Relaxed structures: I41/amd Sn(100) on Pnma HfSi(001)

4 cells of Sn(100) on 3 of HfSi(001), with [01-1] along [100]; the film is strained by +4.8% and −0.7% in the plane and −2.3% along its normal. The learned potential PET-MAD placed the film on the substrate, for up to three pairs of terminations. DFT then relaxed up to 6 Å on each side of the interface, with the rest of the substrate held and the rest of the film rigid, and the same atoms of each slab alone.

The interface (Hf30Si30Sn32), relaxed in r2SCAN+rVV10:
92
Lattice="0 6.8534 0 -11.2826 0 0 0 0 35.84" pbc="T T F"
Si -8.462 0.242 6.836
Si -4.702 0.242 6.836
Si -0.941 0.242 6.836
Hf -10.345 2.042 6.943
Hf -6.584 2.042 6.943
Hf -2.823 2.042 6.943
Si -8.462 3.749 7.866
Si -4.701 3.749 7.866
Si -0.941 3.749 7.866
Hf -10.344 5.686 8.082
Hf -6.583 5.686 8.082
Hf -2.822 5.686 8.082
Hf -8.463 1.23 9.422
Hf -4.702 1.23 9.422
Hf -0.941 1.23 9.422
Si -10.343 3.162 9.443
Si -6.582 3.162 9.443
Si -2.821 3.162 9.443
Si -10.343 6.571 10.635
Si -6.582 6.571 10.635
Si -2.821 6.571 10.635
Hf -8.462 4.644 10.673
Hf -4.701 4.644 10.673
Hf -0.94 4.644 10.673
Hf -10.342 2.225 11.994
Hf -6.582 2.225 11.994
Hf -2.821 2.225 11.994
Si -8.462 0.294 12.067
Si -4.701 0.294 12.067
Si -0.94 0.294 12.067
Si -8.462 3.721 13.223
Si -4.701 3.721 13.223
Si -0.94 3.721 13.223
Hf -10.342 5.652 13.295
Hf -6.582 5.652 13.295
Hf -2.821 5.652 13.295
Hf -8.485 1.182 14.607
Hf -4.708 1.184 14.615
Hf -0.942 1.175 14.61
Si -10.356 3.134 14.696
Si -6.593 3.127 14.672
Si -2.825 3.127 14.694
Si -6.604 6.554 15.821
Hf -8.471 4.628 15.917
Hf -4.72 4.638 15.886
Hf -0.956 4.645 15.913
Si -10.352 6.55 15.873
Si -2.83 6.561 15.862
Hf -10.387 2.244 17.216
Hf -6.638 2.263 17.184
Hf -2.82 2.251 17.23
Si -8.475 0.321 17.341
Si -4.761 0.302 17.327
Si -0.967 0.311 17.343
Si -4.689 3.633 18.406
Hf -6.607 5.515 18.422
Si -8.553 3.672 18.482
Si -0.905 3.714 18.469
Hf -2.863 5.618 18.529
Hf -10.345 5.747 18.643
Sn -3.853 1.315 20.127
Sn -10.392 1.781 20.209
Sn -6.748 2.782 20.372
Sn -7.995 6.83 20.675
Sn -2.208 3.639 20.869
Sn -4.963 5.309 20.874
Sn -1.209 6.606 20.878
Sn -10.022 4.506 21.383
Sn -7.656 3.438 23.29
Sn -2.371 0.107 23.586
Sn -10.058 1.41 23.601
Sn -5.096 1.588 23.572
Sn -7.441 6.494 23.564
Sn -1.588 3.054 23.749
Sn -4.421 4.633 23.679
Sn -11.038 5.437 23.945
Sn -8.193 0.203 26.642
Sn -4.359 1.286 26.635
Sn -11.014 1.917 26.642
Sn -7.18 2.999 26.635
Sn -2.552 3.63 26.642
Sn -10.001 4.712 26.635
Sn -5.372 5.343 26.642
Sn -1.539 6.426 26.635
Sn -2.881 0.389 29.278
Sn -9.683 1.111 29.29
Sn -5.702 2.103 29.278
Sn -1.221 2.824 29.29
Sn -8.522 3.816 29.278
Sn -4.042 4.537 29.29
Sn -0.06 5.529 29.278
Sn -6.863 6.251 29.29

The strained slab of I41/amd Sn(100) alone (Sn32), relaxed in r2SCAN+rVV10:
32
Lattice="0 6.8534 0 -11.2826 0 0 0 0 21.6" pbc="T T F"
Sn -8.738 0.389 6.606
Sn -3.981 0.97 6.588
Sn -0.278 2.101 6.607
Sn -6.801 2.686 6.587
Sn -3.1 3.813 6.606
Sn -9.622 4.397 6.588
Sn -5.919 5.529 6.608
Sn -1.162 6.109 6.587
Sn -5.344 1.776 9.25
Sn -8.164 3.49 9.25
Sn -2.525 0.062 9.25
Sn -10.213 1.303 9.269
Sn -1.754 3.016 9.268
Sn -4.573 4.729 9.269
Sn -10.987 5.202 9.25
Sn -7.393 6.444 9.269
Sn -4.443 1.218 12.245
Sn -7.264 2.931 12.245
Sn -10.085 4.645 12.245
Sn -1.623 6.358 12.245
Sn -8.277 0.136 12.253
Sn -11.098 1.849 12.253
Sn -2.636 3.562 12.253
Sn -5.456 5.276 12.253
Sn -2.965 0.322 14.889
Sn -9.767 1.043 14.901
Sn -5.786 2.035 14.889
Sn -1.305 2.756 14.901
Sn -8.606 3.748 14.889
Sn -4.126 4.47 14.901
Sn -0.144 5.462 14.889
Sn -6.947 6.183 14.901
